Relaxed structures from a DFT study of an O vacancy holding one H in amorphous In-Ga oxide (In:Ga = 3:1)

They can include metastable forms and reference structures, such as a clean host or a free molecule. Learned potentials proposed many of the starting structures, and made any amorphous part.

A periodic cell (Ga18HIn54O107, charge +1), relaxed in HSE06:
180
Lattice="13.2113 0 0 0 13.2113 0 0 0 13.2113" pbc="T T T"
In 5.107 2.737 0.031
In 10.856 6.993 0.125
In 6.194 7.574 0.097
O 1.837 12.084 0.184
O 12.42 11.549 0.257
O 11.642 1.163 0.41
In 8.509 10.129 0.463
O 1.032 1.454 0.607
O 3.084 3.635 0.566
O 9.539 3.619 0.597
In 7.784 0.527 0.7
O 12.02 8.818 0.664
In 5.415 11.168 0.782
O 7.702 6.231 0.901
O 1.593 6.98 1.159
In 2.789 0.37 1.256
O 5.936 4.102 1.33
O 12.161 5.585 1.262
In 3.279 8.283 1.324
In 0.774 10.61 1.273
In 10.885 12.473 1.315
O 7.318 11.767 1.407
Ga 12.903 1.699 1.863
O 5.128 7.093 1.903
O 4.821 9.617 1.903
O 7.753 8.757 2.015
O 6.634 1.603 2.052
O 9.275 0.234 2.193
O 9.748 10.637 2.232
O 4.395 12.44 2.17
Ga 2.683 3.464 2.307
In 10.735 4.454 2.255
Ga 0.332 6.274 2.282
Ga 5.152 5.343 2.446
Ga 8.76 6.636 2.421
In 11.236 9.141 2.631
O 2.243 9.89 2.612
O 3.641 1.845 2.741
H 8.299 9.209 2.676
O 12.204 0.178 2.829
O 11.695 2.742 2.829
In 7.318 3.332 2.992
O 3.451 4.955 3.037
O 1.116 2.681 3.051
O 8.867 4.79 3.066
O 12.821 10.442 3.085
O 12.795 7.717 3.198
Ga 8.537 11.938 3.237
O 1.766 12.822 3.207
In 6.032 8.818 3.364
In 5.435 0.604 3.452
O 0.813 5.35 3.815
In 3.317 11.346 3.77
O 6.196 4.859 3.892
In 10.658 1.101 4.098
O 8.179 7.223 4.119
In 1.092 8.96 4.155
In 0.013 12.119 4.209
In 2.337 1.326 4.33
O 8.86 2.334 4.282
O 2.878 7.844 4.292
O 7.104 12.686 4.307
O 11.29 5.038 4.386
O 7.807 9.991 4.478
O 9.871 12.334 4.473
In 13.021 3.628 4.61
O 10.648 8.613 4.576
O 4.897 10.339 4.714
O 6.004 2.146 4.843
In 2.622 5.812 4.805
O 5.641 7.602 4.937
O 3.89 -0.001 4.982
In 11.899 6.952 5.015
Ga 8.906 8.616 5.112
O 1.466 10.86 5.243
In 9.762 3.921 5.449
In 6.902 6.08 5.45
O 11.454 2.524 5.579
O 3.112 3.806 5.561
In 7.714 1.177 5.735
O 12.136 12.991 5.691
O 1.107 1.985 5.798
Ga 4.865 3.215 5.825
O 0.406 7.825 5.782
In 4.17 8.62 5.875
In 6.691 11.078 5.917
O 8.717 5.502 6.455
In 10.273 12.024 6.457
O 0.531 4.475 6.593
O 5.837 4.552 6.581
O 3.195 6.657 6.744
O 9.405 0.609 6.805
O 11.335 6.304 6.948
O 8.944 8.343 6.942
O 6.352 13.013 6.927
O 8.502 2.885 6.997
In 4.304 0.095 7.083
In 12.735 1.221 7.072
Ga 1.958 3.275 7.113
O 4.194 2.117 7.235
O 5.68 9.725 7.298
In 1.423 10.96 7.338
O 2.988 9.316 7.417
O 8.333 11.204 7.44
In 1.514 7.86 7.491
O 6.364 6.801 7.677
Ga 9.719 6.818 7.705
Ga 12.66 5.344 7.773
O 11.243 10.891 7.789
O 3.252 11.799 7.853
In 4.587 5.659 7.962
In 7.652 4.457 8.094
O 0.485 12.686 8.2
Ga 9.591 1.822 8.276
O 1.028 2.137 8.417
Ga 6.503 8.439 8.399
O 0.362 9.454 8.375
O 11.416 1.822 8.547
O 2.973 4.216 8.495
In 9.597 9.813 8.558
Ga 4.175 10.316 8.712
O 0.547 6.524 8.758
In 7.228 12.573 8.835
O 5.884 4.255 9.164
O 11.886 4.527 9.164
O 8.894 5.919 9.15
O 10.515 7.925 9.212
In 4.401 2.662 9.312
Ga 1.565 0.433 9.531
O 8.795 0.617 9.497
O 5.374 11.619 9.486
O 8.818 3.218 9.562
O 7.852 8.99 9.577
In 12.459 11.35 9.577
O 3.367 0.841 9.711
O 6.044 1.254 9.725
In 12.545 8.066 9.807
O 5.239 8.815 9.752
In 12.783 2.797 10.007
O 4.077 6.307 9.984
In 2.058 5.478 10.07
O 3.045 9.74 10.171
In 10.204 4.593 10.334
O 10.396 10.659 10.316
O 1.204 12.111 10.646
In 8.756 7.463 10.773
Ga 3.688 8.048 10.807
O 7.66 11.866 10.825
In 7.635 2.017 10.887
In 6.35 10.274 10.862
O 11.749 12.897 10.874
O 0.838 1.437 11.018
In 5.646 5.147 11.014
O 1.904 7.332 10.986
O 12.895 9.721 11.026
In 9.683 12.565 10.997
In 4.849 0.107 11.115
O 1.082 4.044 11.052
O 4.293 3.522 11.323
O 11.227 3.135 11.413
O 6.844 6.748 11.489
O 12.218 7.041 11.681
In 2.459 10.889 11.737
O 7.136 3.857 11.978
O 9.564 5.786 11.95
O 4.586 11.481 12.13
In 2.155 2.69 12.191
In 11.248 10.056 12.224
O 9.068 1.158 12.304
In 0.065 13.174 12.316
O 9.561 8.612 12.444
O 6.335 1.108 12.463
In 0.692 7.761 12.611
O 4.252 7.926 12.584
O 3.668 1.167 12.699
Ga 10.456 2.306 12.81
O 6.682 9.6 12.803
O 9.795 11.567 12.899
Ga 8.284 4.838 13.039
O 1.869 9.4 13.141

A periodic cell (Ga18HIn54O107, charge +1), relaxed in r2SCAN:
180
Lattice="13.2113 0 0 0 13.2113 0 0 0 13.2113" pbc="T T T"
In 5.165 2.71 0.071
In 11.01 6.767 0.054
O 1.849 12.156 0.149
In 6.233 7.661 0.167
O 12.448 11.537 0.31
O 11.669 1.126 0.411
O 1.046 1.506 0.61
O 3.128 3.645 0.573
O 9.551 3.561 0.608
O 11.873 8.722 0.595
In 7.805 0.518 0.746
In 8.454 10.137 0.673
O 7.791 6.205 0.768
In 5.399 11.178 0.782
O 1.583 7.01 1.13
In 2.81 0.419 1.256
O 5.947 4.153 1.338
O 12.22 5.458 1.278
In 0.872 10.722 1.336
In 3.308 8.283 1.38
In 10.884 12.453 1.367
O 7.301 11.775 1.55
O 7.689 8.504 1.807
Ga 12.907 1.72 1.87
O 5.09 7.076 1.892
O 6.589 1.648 2.006
O 4.868 9.63 1.956
O 9.285 0.249 2.245
O 4.399 12.471 2.165
Ga 2.663 3.476 2.298
In 10.675 4.464 2.296
Ga 0.368 6.255 2.263
O 9.803 10.669 2.286
Ga 8.646 6.766 2.367
Ga 5.091 5.352 2.452
In 11.229 9.119 2.609
O 2.292 9.914 2.641
O 12.222 0.186 2.842
O 3.649 1.878 2.752
O 11.664 2.734 2.833
In 7.284 3.381 3.004
O 8.792 4.894 3.03
O 3.376 4.991 3.02
O 1.1 2.692 3.051
O 12.833 10.429 3.077
O 12.793 7.705 3.152
O 1.77 12.823 3.177
In 6.231 8.858 3.33
Ga 8.517 11.875 3.319
In 5.442 0.626 3.456
In 3.35 11.375 3.793
O 6.103 4.877 3.934
O 0.761 5.383 3.852
In 10.622 1.111 4.07
O 8.165 7.295 4.129
In 1.082 8.968 4.141
O 2.869 7.84 4.248
In 0.011 12.123 4.219
In 2.339 1.335 4.336
O 8.847 2.386 4.265
O 7.105 12.745 4.344
O 11.261 5.025 4.382
O 7.856 10.104 4.443
O 9.88 12.337 4.499
In 13.01 3.617 4.613
O 10.69 8.632 4.583
O 4.936 10.399 4.733
O 6.014 2.191 4.819
In 2.589 5.823 4.827
O 5.671 7.678 4.909
O 3.895 0.026 5.006
In 11.926 6.934 4.986
Ga 8.939 8.689 5.073
O 1.48 10.874 5.231
In 6.89 6.127 5.45
O 3.102 3.817 5.534
In 9.763 3.925 5.482
O 11.448 2.51 5.602
In 7.712 1.203 5.742
O 12.146 12.955 5.731
O 1.096 1.992 5.797
Ga 4.868 3.264 5.787
O 0.411 7.844 5.789
In 4.164 8.658 5.819
In 6.666 11.126 5.923
O 8.708 5.522 6.436
In 10.28 12.026 6.485
O 0.562 4.493 6.572
O 5.847 4.565 6.602
O 3.209 6.69 6.74
O 9.415 0.624 6.814
O 11.34 6.294 6.922
O 8.952 8.373 6.912
O 6.344 13.065 6.945
O 8.501 2.89 6.998
In 4.289 0.143 7.14
In 12.729 1.224 7.078
Ga 1.984 3.275 7.11
O 4.173 2.177 7.218
O 5.662 9.762 7.299
In 1.416 10.984 7.319
O 2.974 9.351 7.381
O 8.331 11.209 7.436
In 1.525 7.885 7.51
Ga 9.704 6.809 7.638
Ga 12.678 5.349 7.747
O 6.378 6.822 7.66
O 11.222 10.918 7.874
O 3.238 11.818 7.863
In 4.589 5.688 7.98
In 7.615 4.442 8.082
O 0.482 12.703 8.197
Ga 9.603 1.812 8.293
O 1.048 2.148 8.414
Ga 6.488 8.468 8.368
O 0.336 9.493 8.412
O 2.964 4.246 8.496
O 11.426 1.807 8.584
In 9.587 9.798 8.573
Ga 4.168 10.334 8.701
O 0.545 6.534 8.751
In 7.237 12.589 8.827
O 11.912 4.516 9.133
O 8.893 5.872 9.09
O 5.875 4.287 9.199
O 10.488 7.88 9.199
In 4.407 2.691 9.312
Ga 1.578 0.424 9.515
O 8.836 0.591 9.514
O 5.369 11.64 9.486
O 8.809 3.19 9.558
O 7.842 8.99 9.559
In 12.523 11.294 9.598
O 3.386 0.834 9.652
O 6.056 1.266 9.704
O 5.233 8.825 9.734
In 12.516 8.037 9.801
In 12.823 2.802 10.004
O 4.079 6.324 9.999
In 2.051 5.504 10.083
O 3.027 9.748 10.139
In 10.226 4.545 10.287
O 10.41 10.514 10.411
O 1.199 12.09 10.624
In 8.671 7.351 10.651
Ga 3.715 8.071 10.815
O 7.673 11.86 10.8
In 7.657 1.97 10.9
In 6.349 10.276 10.861
O 11.752 12.783 10.934
O 0.871 1.425 11.012
O 1.924 7.372 10.973
In 9.679 12.494 11.022
In 4.856 0.102 11.094
O 1.075 4.059 11.066
In 5.614 5.159 11.075
O 12.967 9.622 11.117
O 4.274 3.513 11.334
O 11.253 3.108 11.415
O 6.791 6.794 11.482
O 12.297 6.923 11.629
In 2.478 10.893 11.731
O 9.574 5.722 11.896
O 7.111 3.8 11.991
O 4.563 11.488 12.121
In 2.196 2.716 12.18
O 9.1 1.104 12.321
In 11.321 10.119 12.29
In 0.081 13.197 12.339
O 6.364 1.045 12.464
O 9.271 8.41 12.502
In 0.706 7.866 12.572
O 4.28 8.006 12.592
O 3.696 1.175 12.683
Ga 10.483 2.269 12.81
O 6.673 9.728 12.817
Ga 8.311 4.749 13.018
O 9.77 11.488 12.95
H 8.823 7.776 13.102
O 1.9 9.458 13.192

A periodic cell (Ga18HIn54O107, charge +1), relaxed in HSE06:
180
Lattice="13.2113 0 0 0 13.2113 0 0 0 13.2113" pbc="T T T"
In 5.11 2.746 0.019
In 11.025 6.757 0.119
In 6.252 7.658 0.151
O 1.84 12.15 0.173
O 12.443 11.52 0.311
O 11.664 1.113 0.399
O 1.036 1.489 0.62
O 9.587 3.583 0.57
O 3.062 3.664 0.562
O 11.837 8.74 0.619
In 8.441 10.16 0.663
In 7.792 0.538 0.753
O 7.705 6.132 0.783
In 5.397 11.176 0.799
O 1.606 7.031 1.15
In 2.808 0.413 1.257
O 12.279 5.448 1.301
In 0.869 10.711 1.336
In 10.883 12.447 1.348
O 5.884 4.082 1.358
In 3.329 8.299 1.364
O 7.297 11.793 1.524
O 7.701 8.49 1.747
Ga 12.898 1.705 1.868
O 5.088 7.07 1.876
O 4.888 9.63 1.982
O 6.648 1.627 2.081
O 9.294 0.24 2.232
O 4.395 12.475 2.177
Ga 2.657 3.474 2.297
In 10.706 4.468 2.274
Ga 0.4 6.266 2.289
Ga 8.647 6.723 2.308
O 9.793 10.676 2.289
Ga 5.09 5.344 2.437
In 11.249 9.149 2.612
O 2.295 9.913 2.643
O 3.625 1.87 2.744
O 12.21 0.18 2.844
O 11.653 2.727 2.804
In 7.294 3.391 2.992
O 8.825 4.867 3.001
O 3.391 4.969 3.045
O 1.089 2.701 3.06
O 12.847 10.439 3.083
O 12.815 7.719 3.161
O 1.761 12.824 3.199
In 6.265 8.807 3.303
Ga 8.529 11.896 3.319
In 5.441 0.631 3.465
In 3.344 11.38 3.794
O 6.148 4.903 3.894
O 0.78 5.392 3.883
In 10.602 1.131 4.021
O 8.137 7.292 4.063
In 1.094 8.975 4.155
In 0.008 12.126 4.227
In 2.321 1.338 4.327
O 8.839 2.387 4.273
O 2.861 7.842 4.299
O 7.107 12.734 4.348
O 11.276 5.018 4.379
O 7.843 10.082 4.436
O 10.667 8.577 4.525
O 9.878 12.373 4.513
In 13.012 3.62 4.621
In 2.613 5.817 4.841
O 4.902 10.431 4.775
O 5.998 2.175 4.855
O 5.683 7.705 4.923
O 3.883 0.048 4.991
In 11.938 6.929 4.978
Ga 8.927 8.66 5.04
O 1.476 10.877 5.243
In 6.882 6.13 5.43
In 9.77 3.918 5.467
O 11.445 2.49 5.559
O 3.107 3.815 5.577
In 7.712 1.199 5.735
O 1.098 1.993 5.799
Ga 4.859 3.233 5.837
O 0.381 7.883 5.799
In 4.168 8.682 5.822
O 12.176 12.918 5.768
In 6.674 11.108 5.92
O 8.699 5.52 6.402
In 10.28 12.05 6.493
O 0.535 4.479 6.598
O 5.837 4.575 6.58
O 9.365 0.608 6.848
O 3.192 6.683 6.755
O 11.339 6.283 6.909
O 8.977 8.365 6.877
O 6.348 13.042 6.947
O 8.523 2.901 6.99
In 4.303 0.119 7.088
In 12.741 1.212 7.077
Ga 1.963 3.283 7.126
O 4.193 2.14 7.255
O 5.662 9.764 7.312
In 1.431 10.993 7.329
O 2.979 9.35 7.394
O 8.327 11.198 7.436
In 1.514 7.902 7.499
Ga 9.706 6.807 7.618
O 6.363 6.822 7.653
Ga 12.671 5.365 7.766
O 11.203 10.929 7.873
O 3.252 11.831 7.873
In 4.585 5.684 7.969
In 7.619 4.443 8.056
O 0.495 12.694 8.225
Ga 9.593 1.812 8.299
O 1.037 2.141 8.417
Ga 6.476 8.461 8.37
O 0.345 9.511 8.414
O 11.422 1.827 8.549
O 2.971 4.237 8.504
In 9.588 9.795 8.562
Ga 4.175 10.342 8.717
O 0.545 6.557 8.757
In 7.239 12.583 8.826
O 8.895 5.87 9.065
O 5.879 4.277 9.167
O 11.91 4.537 9.156
O 10.496 7.878 9.186
In 4.405 2.68 9.329
Ga 1.571 0.422 9.546
O 8.825 0.596 9.531
O 7.851 8.969 9.534
O 5.377 11.633 9.515
O 8.797 3.189 9.55
In 12.514 11.282 9.596
O 3.362 0.861 9.734
O 6.048 1.26 9.738
O 5.246 8.83 9.748
In 12.506 8.033 9.816
In 12.812 2.806 9.99
O 4.095 6.323 9.99
In 2.076 5.498 10.083
O 3.051 9.752 10.168
In 10.209 4.536 10.278
O 10.404 10.512 10.401
In 8.682 7.352 10.636
O 1.198 12.089 10.658
Ga 3.731 8.068 10.822
O 7.692 11.84 10.776
In 7.652 1.972 10.907
In 6.374 10.27 10.854
O 11.744 12.763 10.928
O 0.823 1.423 11.024
O 1.093 4.043 11.034
In 5.653 5.162 11.031
O 1.954 7.344 10.997
In 9.68 12.482 11.017
In 4.848 0.113 11.118
O 12.939 9.621 11.101
O 4.299 3.547 11.331
O 11.232 3.088 11.384
O 6.806 6.796 11.471
O 12.299 6.957 11.681
In 2.486 10.902 11.745
O 9.583 5.748 11.869
O 7.14 3.82 11.961
In 2.14 2.7 12.2
O 4.541 11.531 12.165
O 9.082 1.102 12.331
In 11.3 10.095 12.282
In 0.066 13.171 12.335
O 9.259 8.489 12.434
O 6.346 1.084 12.49
In 0.736 7.843 12.578
O 4.299 8.021 12.599
O 3.67 1.203 12.696
Ga 10.482 2.257 12.794
O 6.656 9.747 12.812
O 9.775 11.481 12.946
Ga 8.341 4.764 12.986
H 8.916 7.857 13.088
O 1.889 9.46 13.186
